Relaxed structures: In0.75Al0.1875Ga0.0625P/Zn0.3125Cd0.6875S on GaAs(110)

Each layer is strained to the substrate's lattice, and an alloy is one quasirandom cell.

A superlattice of the two layers (Al6Cd22Ga2In24P32S32Zn10), relaxed in r2SCAN:
128
Lattice="7.9917 0 0 0 11.302 0 0 0 32.882" pbc="T T T"
P 1.978 4.103 0.931
P 6.005 4.197 1.02
In 0.023 0.091 1.146
In 3.979 0.101 1.149
In 0.025 5.632 1.131
In 3.965 5.611 1.142
P 2.004 9.904 1.059
P 5.993 9.947 1.112
P 3.998 1.535 3.203
In 1.969 2.998 3.212
In 6.021 2.993 3.216
P 0.007 7.032 3.233
P 3.994 7.058 3.241
In 1.985 8.566 3.184
In 6.012 8.567 3.224
P 7.987 1.433 3.31
In 4.024 0.077 5.245
P 1.997 4.536 5.244
P 5.998 4.506 5.24
Ga 4.013 5.808 5.247
Al 7.978 5.805 5.245
P 1.902 10.045 5.219
Al 7.975 0.076 5.255
P 6.1 9.951 5.353
P 0.002 1.415 7.196
In 1.977 2.966 7.237
In 6.018 2.962 7.244
P 4.093 7.18 7.183
P 7.895 7.152 7.19
P 3.997 1.505 7.298
In 1.984 8.572 7.254
Al 6.012 8.559 7.265
In 4.013 5.794 9.334
In 7.983 5.802 9.334
P 5.997 9.819 9.28
In 4.019 0.08 9.374
In 7.972 0.09 9.38
P 1.99 4.315 9.359
P 6.01 4.292 9.371
P 1.997 9.905 9.392
P 4.004 1.51 11.457
In 1.976 2.987 11.51
In 6.016 2.984 11.512
P 0 7.026 11.539
P 4 7.06 11.54
In 1.983 8.551 11.518
In 6.013 8.557 11.491
P 7.982 1.419 11.571
In 4.025 0.126 13.547
Al 7.974 0.113 13.55
Ga 4.018 5.794 13.529
Al 7.972 5.781 13.533
P 1.905 10.092 13.508
P 2 4.502 13.576
P 5.994 4.46 13.573
P 6.097 9.998 13.574
P 4.105 7.205 15.418
P 7.878 7.169 15.426
In 6.009 2.847 15.537
In 1.983 2.859 15.513
In 1.98 8.539 15.473
Al 6.012 8.582 15.458
P 0.007 1.315 15.583
P 3.988 1.397 15.702
S 5.995 9.875 17.381
Cd 0.004 5.769 17.48
Cd 3.992 5.784 17.479
Zn 0.025 11.232 17.49
Zn 3.968 11.208 17.491
S 1.993 4.208 17.642
S 5.999 4.219 17.645
S 1.992 9.866 17.654
S 4.005 1.133 19.464
S 7.99 1.047 19.574
Cd 1.977 2.611 19.599
Cd 6.024 2.607 19.572
S 0.117 7.098 19.627
S 3.871 7.134 19.638
Zn 1.975 8.494 19.59
Cd 6.005 8.496 19.555
S 1.887 9.807 21.521
S 5.989 4.066 21.616
Cd 0.055 5.526 21.613
Cd 3.938 5.54 21.618
S 6.101 9.934 21.625
Zn 0.04 11.207 21.633
Cd 3.95 11.236 21.672
S 2 3.909 21.775
S 0.122 1.143 23.676
Zn 1.97 2.595 23.72
Cd 6.03 2.612 23.689
S 0.005 6.978 23.665
S 3.987 7.009 23.667
Cd 1.98 8.517 23.687
Cd 6.007 8.491 23.677
S 3.88 1.256 23.816
S 1.975 3.981 25.6
S 5.987 4.127 25.704
Cd 0.036 5.577 25.732
Cd 3.932 5.578 25.735
S 5.991 10.008 25.689
Zn 0.035 11.195 25.709
Zn 3.959 11.199 25.718
S 1.997 9.884 25.815
S 3.993 1.177 27.639
S 0.004 1.076 27.743
Cd 1.967 2.649 27.74
Cd 6.027 2.628 27.71
S 0.116 7.091 27.743
Zn 1.973 8.501 27.713
Cd 6.001 8.508 27.732
S 3.865 7.121 27.757
S 5.992 4.133 29.714
S 1.883 9.776 29.667
Cd 0.05 5.581 29.775
Cd 3.944 5.586 29.78
S 6.104 9.896 29.845
Zn 0.035 11.189 29.774
Cd 3.953 11.206 29.807
S 1.997 3.986 29.882
S 0.124 1.275 31.728
Cd 6.043 2.778 31.848
S 3.888 1.395 31.854
Zn 1.969 2.758 31.886
S 0.003 6.966 31.883
S 3.993 6.981 31.89
Cd 1.987 8.535 31.865
Cd 6.005 8.521 31.959
